Relaxed surfaces of CoMn4Bi2 (I4/mcm)

Miller indices refer to the conventional cell with roughly a = 10.2 Å, c = 4.8 Å. A slab's termination, or an adsorbate's site, needn't be the most stable one. Unless it was free, the lattice is the bulk crystal's, which may come from another functional.

A (110) slab (16 Bi, 8 Co and 32 Mn atoms, net moment 134.8 μB), relaxed in r2SCAN:
56
Lattice="7.7799 0 0 -3.0594 9.2654 0 0 0 29.2351" pbc="T T F"
Bi 0.4 2.537 7.143
Bi 3.555 9.044 7.143
Mn 0.836 0.327 8.994
Mn 6.179 1.989 8.994
Mn -0.765 4.76 8.971
Mn 4.72 6.822 8.971
Bi 3.508 1.158 9.139
Bi 1.978 5.791 9.098
Mn 1.184 2.944 10.059
Mn 4.345 4.016 10.109
Mn -0.39 7.566 10.109
Mn 2.771 8.638 10.059
Co -1.912 5.791 10.862
Co -0.382 1.158 11.015
Co 6.647 3.356 10.951
Co -2.691 8.226 10.951
Mn 2 0.666 11.734
Mn 5.015 1.65 11.734
Mn 0.35 5.237 11.669
Mn 3.605 6.344 11.669
Bi 2.722 3.51 12.472
Bi 1.233 8.072 12.472
Mn 5.492 4.402 12.884
Mn -1.536 7.179 12.884
Mn 0.019 2.598 13.029
Mn 3.937 8.984 13.029
Bi 1.558 0.484 14.618
Bi 5.457 1.832 14.618
Bi -0.026 5.172 14.618
Bi 3.982 6.41 14.618
Mn 0.019 2.598 16.206
Mn 3.937 8.984 16.206
Mn 5.492 4.402 16.351
Mn -1.536 7.179 16.351
Bi 2.722 3.51 16.763
Bi 1.233 8.072 16.763
Mn 2 0.666 17.501
Mn 5.015 1.65 17.501
Mn 0.35 5.237 17.566
Mn 3.605 6.344 17.566
Co -0.382 1.158 18.22
Co 6.647 3.356 18.284
Co -2.691 8.226 18.284
Co -1.912 5.791 18.374
Mn 4.345 4.016 19.126
Mn -0.39 7.566 19.126
Mn 1.184 2.944 19.177
Mn 2.771 8.638 19.177
Bi 3.508 1.158 20.096
Bi 1.978 5.791 20.137
Mn 0.836 0.327 20.241
Mn 6.179 1.989 20.241
Mn -0.765 4.76 20.264
Mn 4.72 6.822 20.264
Bi 0.4 2.537 22.092
Bi 3.555 9.044 22.092

A (001) slab (20 Bi, 10 Co and 40 Mn atoms, net moment 170.7 μB), relaxed in r2SCAN:
70
Lattice="10.4476 0 0 0 10.4476 0 0 0 26.6568" pbc="T T F"
Co 0 0 7.327
Bi 6.909 1.706 8.102
Bi 1.706 3.539 8.102
Bi 8.742 6.909 8.102
Bi 3.539 8.742 8.102
Mn 2.135 0.768 8.488
Mn 9.68 2.135 8.488
Mn 4.48 3.196 8.533
Mn 7.251 4.48 8.533
Mn 3.196 5.968 8.533
Mn 5.968 7.251 8.533
Mn 0.768 8.313 8.488
Mn 8.313 9.68 8.488
Co 0 0 9.499
Co 5.224 5.224 9.643
Mn 8.505 0.911 10.859
Bi 3.824 1.392 10.871
Mn 0.911 1.943 10.859
Mn 6.126 3.276 10.885
Bi 9.056 3.824 10.871
Mn 3.276 4.321 10.885
Mn 7.172 6.126 10.885
Bi 1.392 6.624 10.871
Mn 4.321 7.172 10.885
Mn 9.537 8.505 10.859
Bi 6.624 9.056 10.871
Mn 1.943 9.537 10.859
Co 0 0 12.05
Co 5.224 5.224 12.224
Mn 1.958 0.792 13.328
Bi 6.77 1.525 13.328
Mn 9.656 1.958 13.328
Mn 4.372 3.122 13.328
Bi 1.525 3.678 13.328
Mn 7.325 4.372 13.328
Mn 3.122 6.076 13.328
Bi 8.922 6.77 13.328
Mn 6.076 7.325 13.328
Mn 0.792 8.49 13.328
Bi 3.678 8.922 13.328
Mn 8.49 9.656 13.328
Co 5.224 5.224 14.433
Co 0 0 14.607
Mn 8.505 0.911 15.797
Bi 3.824 1.392 15.786
Mn 0.911 1.943 15.797
Mn 6.126 3.276 15.772
Bi 9.056 3.824 15.786
Mn 3.276 4.321 15.772
Mn 7.172 6.126 15.772
Bi 1.392 6.624 15.786
Mn 4.321 7.172 15.772
Mn 9.537 8.505 15.797
Bi 6.624 9.056 15.786
Mn 1.943 9.537 15.797
Co 5.224 5.224 17.013
Co 0 0 17.157
Mn 4.48 3.196 18.124
Mn 7.251 4.48 18.124
Mn 3.196 5.968 18.124
Mn 5.968 7.251 18.124
Mn 2.135 0.768 18.169
Mn 9.68 2.135 18.169
Mn 0.768 8.313 18.169
Mn 8.313 9.68 18.169
Bi 6.909 1.706 18.555
Bi 1.706 3.539 18.555
Bi 8.742 6.909 18.555
Bi 3.539 8.742 18.555
Co 0 0 19.33

A (301) slab (16 Bi, 8 Co and 32 Mn atoms, net moment 137.5 μB), relaxed in r2SCAN:
56
Lattice="10.3986 0 0 5.1501 9.0336 0 0 0 26.2091" pbc="T T F"
Bi 7.732 0.336 7.301
Mn 10.414 1.235 7.387
Co 2.735 1.645 8.173
Mn 4.986 0.576 8.303
Mn 7.427 8.198 8.274
Bi 12.667 5.492 8.608
Mn 4.489 7.785 8.715
Bi 6.165 5.527 8.841
Mn 4.176 3.414 9.252
Co 0.847 0.617 9.53
Mn 8.927 1.434 9.725
Mn 11.641 3.019 9.702
Bi 9.51 7.207 9.94
Mn 12.367 8.137 9.983
Mn 3.155 0.885 10.445
Bi 6.143 1.807 10.551
Mn 4.042 5.996 10.927
Mn 6.532 7.586 10.925
Co 14.608 8.499 11.109
Bi 9.269 3.726 11.35
Mn 11.599 5.726 11.453
Mn 10.96 1.294 11.92
Bi 2.92 3.354 12.006
Co 13.029 7.567 12.379
Mn 10.704 8.483 12.365
Mn 8.112 1.037 12.523
Mn 8.914 6.209 12.792
Bi 6.05 5.256 12.895
Bi 7.782 8.822 13.314
Mn 4.918 7.869 13.417
Mn 10.968 4.007 13.686
Mn 13.527 5.595 13.844
Co 11.201 6.51 13.83
Bi 5.762 1.691 14.204
Mn 8.12 3.75 14.29
Mn 12.631 8.352 14.756
Bi 9.811 1.318 14.859
Co 9.623 5.578 15.1
Mn 7.3 6.492 15.284
Mn 9.79 8.082 15.282
Bi 2.539 3.237 15.658
Mn 5.527 4.159 15.764
Mn 11.863 5.941 16.226
Bi 4.322 6.871 16.269
Mn 7.44 2.025 16.507
Mn 10.153 3.61 16.484
Co 7.835 4.427 16.679
Mn 4.505 1.63 16.957
Bi 7.667 8.551 17.368
Mn 9.343 6.292 17.494
Bi 11.564 8.586 17.601
Mn 3.696 4.468 17.906
Mn 6.405 5.88 17.935
Co 5.947 3.399 18.037
Mn 8.666 3.809 18.822
Bi 11.348 4.708 18.909

A (211) slab (16 Bi, 8 Co and 32 Mn atoms, net moment 137.2 μB), relaxed in r2SCAN:
56
Lattice="7.7799 0 0 -2.2945 10.1422 0 0 0 28.1435" pbc="T T F"
Mn 3.563 3.287 7.481
Mn 1.56 5.377 7.94
Mn 6.519 3.996 8.103
Co 1.292 2.865 8.183
Bi 1.299 8.326 8.369
Bi 4.305 5.873 8.569
Mn 2.513 0.833 9.054
Bi 5.179 1.768 9.121
Mn -0.773 6.65 9.224
Bi 5.583 9.437 9.406
Co 0.355 4.517 9.819
Mn 2.672 3.627 10.05
Mn 0.056 2.12 10.28
Mn 1.842 6.427 10.574
Mn 5.863 4.36 10.809
Mn 0.021 8.644 11.122
Mn 5.059 7.215 11.291
Co -0.439 6.221 11.636
Bi 2.346 1.478 11.98
Bi 2.735 8.936 12.078
Mn 0.742 4.12 12.256
Mn 5.516 9.838 12.488
Bi 3.507 5.074 12.565
Bi 6.239 2.332 12.851
Co -1.128 7.713 13.188
Mn 1.21 6.822 13.431
Mn 6.231 5.269 13.647
Mn 0.368 9.538 14.003
Mn 4.353 7.573 14.141
Mn 0.784 1.699 14.497
Mn 5.805 0.146 14.713
Co -1.931 9.397 14.955
Bi 0.776 4.636 15.292
Bi 3.508 1.894 15.578
Mn -0.795 7.273 15.655
Mn 6.273 2.848 15.887
Bi 1.986 8.175 16.066
Bi 4.669 5.49 16.164
Co 7.454 0.747 16.508
Mn -0.338 9.896 16.852
Mn 4.699 8.466 17.021
Mn 1.152 2.609 17.335
Mn 5.173 0.541 17.569
Mn -0.821 4.848 17.864
Mn 4.343 3.341 18.093
Co 6.661 2.451 18.324
Bi -0.863 7.673 18.738
Mn 0.008 0.318 18.92
Bi 1.836 5.201 19.022
Mn 4.502 6.135 19.089
Bi 2.71 1.096 19.574
Bi 3.422 8.784 19.774
Mn 0.496 2.972 20.04
Co 5.723 4.103 19.96
Mn 5.455 1.591 20.204
Mn 3.452 3.681 20.663

A (110) slab (8 Bi, 4 Co and 16 Mn atoms, net moment 67.9 μB), relaxed in r2SCAN with the first 12 atoms held:
28
Lattice="4.8787 0 0 2.4394 7.3876 0 0 0 27.5535" pbc="T T F"
Bi 4.879 3.694 10.831
Mn 4.879 0.806 11.254
Mn 4.879 6.581 11.254
Bi 2.439 1.589 12.936
Bi 2.439 5.799 12.936
Mn 4.879 0.806 14.618
Mn 4.879 6.581 14.618
Bi 4.879 3.694 15.041
Mn 2.439 2.012 15.823
Mn 2.439 5.375 15.823
Co 1.22 0 16.63
Co 3.659 0 16.63
Mn 2.439 0.843 7.326
Mn 2.439 6.544 7.326
Bi 2.439 3.694 7.395
Mn 4.879 2.047 8.437
Mn 4.879 5.34 8.437
Co 1.22 0 9.23
Co 3.659 0 9.23
Mn 2.439 2.034 10.043
Mn 2.439 5.354 10.043
Mn 4.879 2.004 17.519
Mn 4.879 5.384 17.519
Bi 2.439 3.694 18.435
Mn 2.439 0.815 18.567
Mn 2.439 6.572 18.567
Bi 4.879 1.161 20.509
Bi 4.879 6.227 20.509

A (411) slab (20 Bi, 10 Co and 40 Mn atoms, net moment 171.8 μB), relaxed in r2SCAN:
70
Lattice="10.3986 0 0 1.815 11.3868 0 0 0 26.9968" pbc="T T F"
Bi 7.734 3.848 7.333
Mn 10.415 2.857 7.665
Bi 11.303 7.739 7.853
Mn 2.268 5.14 7.999
Mn 4.999 3.744 8.38
Mn 9.77 5.545 8.382
Co 2.74 2.688 8.519
Bi 4.398 6.547 9.288
Co 0.869 3.976 9.59
Mn 7.167 5.487 9.703
Bi 4.058 10.455 9.844
Mn 4.151 1.233 9.971
Mn 8.938 3.244 9.987
Mn 9.31 7.935 10.017
Bi 7.975 10.543 10.081
Mn 1.241 1.71 10.35
Mn 1.382 6.348 10.404
Mn 3.19 4.005 10.517
Mn 6.352 8.285 10.534
Co 9.446 5.514 10.827
Bi 6.122 3.05 10.887
Bi 11.32 9.129 11.687
Co 7.86 6.736 11.779
Mn 3.767 8.234 11.852
Mn 5.519 5.862 12.041
Bi 9.264 1.446 12.127
Mn 10.964 3.95 12.067
Mn 5.838 10.543 12.222
Bi 2.923 1.978 12.637
Mn 8.094 4.352 12.567
Mn 8.349 9.054 12.632
Mn 3.004 10.915 12.698
Mn 10.163 6.739 12.866
Bi 2.637 5.786 13.005
Co 6.023 8.133 12.994
Bi 6.045 0.326 13.991
Co 4.474 9.365 14.003
Mn 10.732 10.76 14.131
Mn 7.493 6.584 14.298
Mn 0.588 1.759 14.43
Bi 5.759 4.134 14.36
Mn 2.148 8.445 14.364
Mn 4.658 6.955 14.774
Mn 8.116 2.161 14.93
Bi 9.817 4.666 14.87
Mn 3.163 0.25 14.956
Mn 6.73 9.264 15.145
Co 2.637 10.763 15.218
Bi 9.576 8.37 15.309
Bi 2.56 3.061 16.11
Co 9.634 0.598 16.17
Mn 5.492 2.107 16.48
Mn 4.145 9.213 16.463
Mn 7.441 4.401 16.647
Mn 9.115 11.15 16.593
Bi 2.522 6.955 16.916
Mn 10.142 2.867 17.01
Mn 4.53 4.879 17.026
Mn 11.586 9.563 16.98
Bi 6.439 7.043 17.153
Mn 1.515 0.625 17.294
Co 7.812 2.136 17.407
Bi 6.099 10.952 17.709
Co 5.942 3.424 18.478
Mn 9.31 0.566 18.615
Mn 3.683 2.368 18.616
Mn 6.414 0.971 18.997
Bi 9.593 9.76 19.144
Mn 8.666 3.255 19.332
Bi 0.948 2.263 19.664

A (321) slab (20 Bi, 10 Co and 40 Mn atoms, net moment 173.9 μB), relaxed in r2SCAN:
70
Lattice="7.7799 0 0 -3.8242 13.7372 0 0 0 27.6267" pbc="T T F"
Bi 0.31 4.27 7.13
Mn 0.733 1.45 7.315
Mn -1.057 12.974 7.472
Mn 5.692 0.006 7.858
Bi 3.473 2.069 7.908
Co -3.382 12.77 8.309
Mn 6.201 2.775 8.391
Co 7.393 0.829 9.4
Bi 0.547 11.84 9.422
Bi -1.005 8.212 9.574
Mn -2.115 10.893 9.561
Mn 1.075 2.939 9.721
Mn -0.738 5.277 9.665
Mn 1.962 0.108 9.946
Mn 4.209 3.783 10.323
Bi 3.252 9.46 10.314
Bi 2.028 5.763 10.407
Mn 5.083 0.967 10.463
Mn 3.19 12.359 10.554
Co 6.559 2.992 10.775
Mn 4.697 6.746 10.803
Mn -0.045 1.11 11.891
Co 5.87 4.834 11.885
Bi 2.695 2.075 12.062
Mn -0.431 6.869 12.147
Mn -2.272 9.137 12.162
Mn 0.456 4.089 12.303
Bi -2.251 12.187 12.275
Mn 2.752 7.769 12.711
Mn 5.447 2.587 12.95
Mn 3.578 4.957 12.886
Bi 1.647 13.248 12.944
Bi 0.438 9.606 13.131
Co 5.075 6.905 13.247
Mn 3.201 10.599 13.232
Mn 6.24 5.024 14.394
Co 4.366 8.718 14.379
Bi 1.223 6.017 14.495
Bi 0.014 2.375 14.682
Mn -1.917 10.666 14.74
Mn 3.994 13.036 14.677
Mn -1.091 7.854 14.916
Mn 1.205 11.534 15.323
Bi 3.912 3.436 15.352
Mn 3.933 6.486 15.464
Mn 2.092 8.754 15.48
Bi -1.034 13.548 15.565
Mn 5.53 0.775 15.736
Co 3.571 10.789 15.742
Mn 4.744 8.877 16.824
Co 2.882 12.631 16.852
Mn 6.251 3.264 17.073
Mn 0.402 0.919 17.164
Bi -0.367 9.86 17.22
Bi -1.591 6.163 17.312
Mn -2.548 11.84 17.304
Mn 3.523 1.778 17.681
Mn 0.586 12.684 17.906
Mn 2.399 10.346 17.962
Mn 3.776 4.73 18.066
Bi 2.666 7.411 18.053
Co 5.872 1.057 18.227
Bi 1.114 3.783 18.205
Mn 3.24 12.849 19.236
Co 5.043 2.853 19.317
Bi -1.812 13.554 19.719
Mn -0.206 1.88 19.769
Mn 2.718 2.649 20.155
Mn 4.752 0.435 20.312
Bi 1.352 11.353 20.497

A (310) slab (16 Bi, 8 Co and 32 Mn atoms, net moment 136.4 μB), relaxed in r2SCAN:
56
Lattice="4.8787 0 0 2.4394 16.5191 0 0 0 28.6921" pbc="T T F"
Mn 4.879 16.114 7.296
Mn 4.879 1.151 7.806
Mn 2.439 14.704 8.115
Bi 4.879 3.711 8.688
Bi 4.879 9.081 8.808
Mn 2.439 2.085 9.114
Co 3.704 16.318 9.384
Co 6.053 16.318 9.384
Bi 2.439 12.24 9.46
Mn 4.879 14.127 9.675
Bi 2.439 7.078 9.848
Mn 4.879 1.543 10.705
Mn 2.439 9.722 10.769
Mn 2.439 14.967 11.041
Mn 4.879 11.246 11.09
Mn 4.879 8.355 11.474
Mn 2.439 0.145 11.563
Bi 2.439 3.093 11.785
Bi 4.879 13.854 12.512
Mn 2.439 12.078 12.561
Bi 4.879 5.915 12.829
Mn 2.439 7.765 12.925
Co 3.668 9.951 12.872
Co 6.089 9.951 12.872
Bi 4.879 0.194 13.347
Mn 4.879 3.093 13.682
Mn 2.439 4.739 14.224
Mn 4.879 11.551 14.31
Mn 2.439 1.664 14.382
Mn 4.879 8.477 14.468
Mn 2.439 10.122 15.01
Bi 2.439 13.021 15.345
Co 1.229 3.264 15.82
Co 3.65 3.264 15.82
Mn 4.879 5.451 15.767
Bi 2.439 7.3 15.863
Mn 4.879 1.137 16.131
Bi 4.879 15.88 16.18
Bi 4.879 10.123 16.908
Mn 4.879 13.07 17.129
Mn 2.439 4.86 17.218
Mn 2.439 1.969 17.602
Mn 2.439 14.767 17.651
Mn 4.879 3.494 17.923
Mn 2.439 11.673 17.988
Bi 4.879 6.138 18.845
Mn 4.879 15.607 19.017
Bi 4.879 0.975 19.232
Co 3.704 13.416 19.308
Co 6.053 13.416 19.308
Mn 4.879 11.13 19.578
Bi 2.439 4.134 19.884
Bi 2.439 9.505 20.004
Mn 2.439 15.03 20.577
Mn 2.439 12.064 20.886
Mn 4.879 13.62 21.396

A (100) slab (8 Bi, 4 Co and 16 Mn atoms, net moment 68 μB), relaxed in r2SCAN:
28
Lattice="4.8787 0 0 0 10.4476 0 0 0 27.1541" pbc="T T F"
Bi 0 6.484 7.309
Mn 2.439 6.05 9.002
Mn 0 4.434 9.051
Bi 2.439 8.81 9.382
Mn 0 7.352 10.019
Mn 2.439 3.387 10.286
Co 1.117 5.25 11.078
Co 3.762 5.25 11.078
Mn 2.439 7.227 11.836
Mn 0 3.189 11.955
Bi 2.439 1.424 12.255
Bi 0 8.954 12.363
Mn 2.439 4.405 13.028
Mn 0 6.133 13.155
Mn 0 0.909 13.999
Mn 2.439 9.629 14.126
Bi 0 3.731 14.791
Bi 2.439 6.648 14.9
Mn 0 8.413 15.199
Mn 2.439 2.003 15.318
Co 1.117 0.026 16.076
Co 3.762 0.026 16.076
Mn 2.439 8.611 16.868
Mn 0 2.128 17.135
Bi 2.439 3.586 17.772
Mn 0 9.658 18.103
Mn 2.439 0.826 18.153
Bi 0 1.26 19.845

A (210) slab (20 Bi, 10 Co and 40 Mn atoms, net moment 171.3 μB), relaxed in r2SCAN with the first 34 atoms held:
70
Lattice="4.8787 0 0 0 23.3615 0 0 0 28.1324" pbc="T T F"
Mn 0 14.189 11.601
Mn 2.439 23.233 11.558
Co 1.22 16.353 11.73
Co 3.659 16.353 11.73
Mn 2.439 9.473 11.902
Mn 0 18.517 11.859
Bi 2.439 20.36 12.069
Bi 2.439 2.675 12.396
Mn 0 7.943 12.412
Mn 0 10.999 12.665
Mn 2.439 14.699 13.131
Mn 2.439 17.754 13.384
Bi 0 23.023 13.4
Bi 0 5.338 13.727
Mn 2.439 7.181 13.938
Mn 0 16.224 13.894
Co 1.22 9.345 14.066
Co 3.659 9.345 14.066
Mn 0 2.465 14.238
Mn 2.439 11.508 14.195
Bi 0 13.351 14.405
Mn 2.439 0.935 14.748
Bi 0 19.028 14.732
Mn 2.439 3.99 15.001
Mn 0 7.691 15.467
Mn 0 10.746 15.72
Bi 2.439 16.014 15.737
Bi 2.439 21.691 16.063
Mn 2.439 9.216 16.23
Mn 0 0.172 16.274
Co 1.22 2.336 16.402
Co 3.659 2.336 16.402
Mn 0 4.5 16.531
Mn 2.439 18.818 16.575
Mn 2.439 0.062 7.304
Mn 0 21.88 7.858
Mn 0 1.519 8.076
Bi 0 19.22 8.787
Mn 2.439 21.058 9.287
Bi 0 3.878 9.419
Co 1.255 23.264 9.386
Co 3.624 23.264 9.386
Mn 2.439 2.189 9.56
Mn 0 16.526 9.655
Bi 0 9.185 9.965
Mn 2.439 14.949 10.188
Mn 2.439 18.027 10.325
Bi 2.439 6.964 10.661
Mn 0 21.653 10.801
Mn 0 1.388 11.004
Bi 2.439 12.27 11.209
Bi 2.439 6.415 16.913
Mn 0 17.3 17.135
Bi 2.439 11.755 17.349
Mn 0 20.394 17.321
Mn 2.439 0.751 17.899
Mn 2.439 3.748 17.953
Bi 0 9.386 18.101
Mn 0 2.219 18.494
Mn 2.439 16.504 18.576
Bi 0 14.815 18.717
Co 1.255 18.789 18.746
Co 3.623 18.789 18.746
Mn 2.439 20.997 18.828
Bi 0 22.844 19.317
Bi 0 4.739 19.655
Mn 0 17.178 20.059
Mn 0 20.185 20.264
Bi 2.439 2.576 20.451
Mn 2.439 18.647 20.831

A (510) slab (20 Bi, 10 Co and 40 Mn atoms, net moment 170.3 μB), relaxed in r2SCAN:
70
Lattice="4.8787 0 0 2.4394 26.6362 0 0 0 26.8987" pbc="T T F"
Mn 4.879 26.096 7.463
Mn 4.879 1.059 7.813
Mn 2.44 24.783 8.383
Bi 4.88 3.698 8.456
Mn 2.44 2.091 9.006
Bi 2.438 7.081 9.004
Mn 2.438 9.758 9.454
Co 3.695 26.502 9.514
Co 6.064 26.502 9.514
Mn 4.878 11.407 9.621
Bi 4.878 19.23 9.558
Bi 2.44 22.485 9.967
Mn 4.879 24.375 10.04
Mn 4.878 8.318 10.103
Bi 4.878 14.009 10.345
Mn 4.879 1.718 10.661
Bi 2.442 17.322 10.823
Mn 2.439 12.353 10.93
Mn 2.44 25.334 11.306
Co 1.124 10.221 11.436
Co 3.753 10.221 11.436
Mn 2.439 20.047 11.41
Bi 2.44 3.356 11.542
Mn 2.44 0.416 11.631
Mn 4.879 21.621 11.592
Mn 2.439 8.099 11.828
Bi 4.879 6.252 12.057
Mn 4.879 18.768 12.268
Mn 4.878 12.145 12.63
Bi 4.879 24.404 12.927
Mn 2.439 22.616 13.065
Mn 4.878 8.942 13.276
Mn 4.879 3.635 13.414
Bi 2.439 13.703 13.436
Co 3.664 20.489 13.449
Co 6.093 20.489 13.449
Bi 4.879 0.639 13.462
Mn 2.439 10.707 13.485
Mn 2.44 5.401 13.623
Mn 2.439 18.363 13.834
Bi 4.879 16.575 13.972
Mn 2.44 2.197 14.269
Mn 4.879 22.211 14.63
Bi 2.439 8.091 14.842
Mn 4.879 6.243 15.07
Mn 4.878 13.926 15.267
Mn 4.879 19.358 15.306
Bi 4.878 10.987 15.357
Co 1.315 4.121 15.462
Co 3.565 4.121 15.463
Mn 2.439 20.932 15.488
Mn 2.439 15.645 15.593
Mn 4.88 1.989 15.969
Bi 2.437 23.657 16.076
Mn 2.439 12.625 16.238
Bi 2.44 0.334 16.554
Mn 2.44 6.025 16.796
Mn 4.878 16.604 16.858
Bi 2.438 18.494 16.932
Mn 2.44 2.936 17.278
Bi 4.879 21.749 17.341
Mn 4.88 4.585 17.445
Co 3.694 14.477 17.385
Co 6.063 14.477 17.385
Bi 4.88 7.262 17.894
Mn 4.878 12.252 17.893
Bi 2.438 10.645 18.443
Mn 2.439 16.195 18.516
Mn 2.439 13.283 19.085
Mn 4.878 14.883 19.435

A (101) slab (12 Bi, 6 Co and 24 Mn atoms, net moment 104.1 μB), relaxed in r2SCAN:
42
Lattice="7.7799 0 0 0.7648 7.7422 0 0 0 26.9999" pbc="T T F"
Bi 5.742 0.579 7.372
Mn 1.627 4.223 7.449
Co 2.038 1.837 8.029
Mn 4.313 2.947 7.968
Bi 3.782 5.741 8.162
Mn 1.327 7.275 8.212
Mn 7.37 2.425 8.748
Mn 3.635 0.446 9.51
Bi 7.66 5.116 9.599
Co 1.238 1.102 9.991
Mn 2.328 3.347 9.988
Mn 6.649 0.2 10.43
Bi 5.051 2.657 10.795
Mn 2.289 6.492 10.853
Mn 7.831 2.658 11.645
Bi 5.032 6.554 11.924
Mn 2.648 1.264 12.113
Co 0.401 0.361 12.331
Mn 7.795 5.963 12.666
Bi 2.247 4.096 12.851
Mn 5.918 0.925 13.163
Mn 2.627 6.817 13.837
Bi 6.297 3.646 14.148
Mn 0.75 1.779 14.334
Co 8.143 7.381 14.669
Mn 5.897 6.478 14.886
Bi 3.512 1.189 15.076
Mn 0.714 5.084 15.354
Mn 6.256 1.251 16.147
Bi 3.493 5.085 16.205
Mn 1.895 7.542 16.569
Mn 6.217 4.396 17.011
Co 7.306 6.64 17.009
Bi 0.885 2.626 17.401
Mn 4.909 7.296 17.49
Mn 1.174 5.317 18.252
Mn 7.218 0.467 18.788
Bi 4.762 2.001 18.838
Mn 4.232 4.795 19.032
Co 6.507 5.905 18.971
Mn 6.918 3.519 19.551
Bi 2.803 7.163 19.628
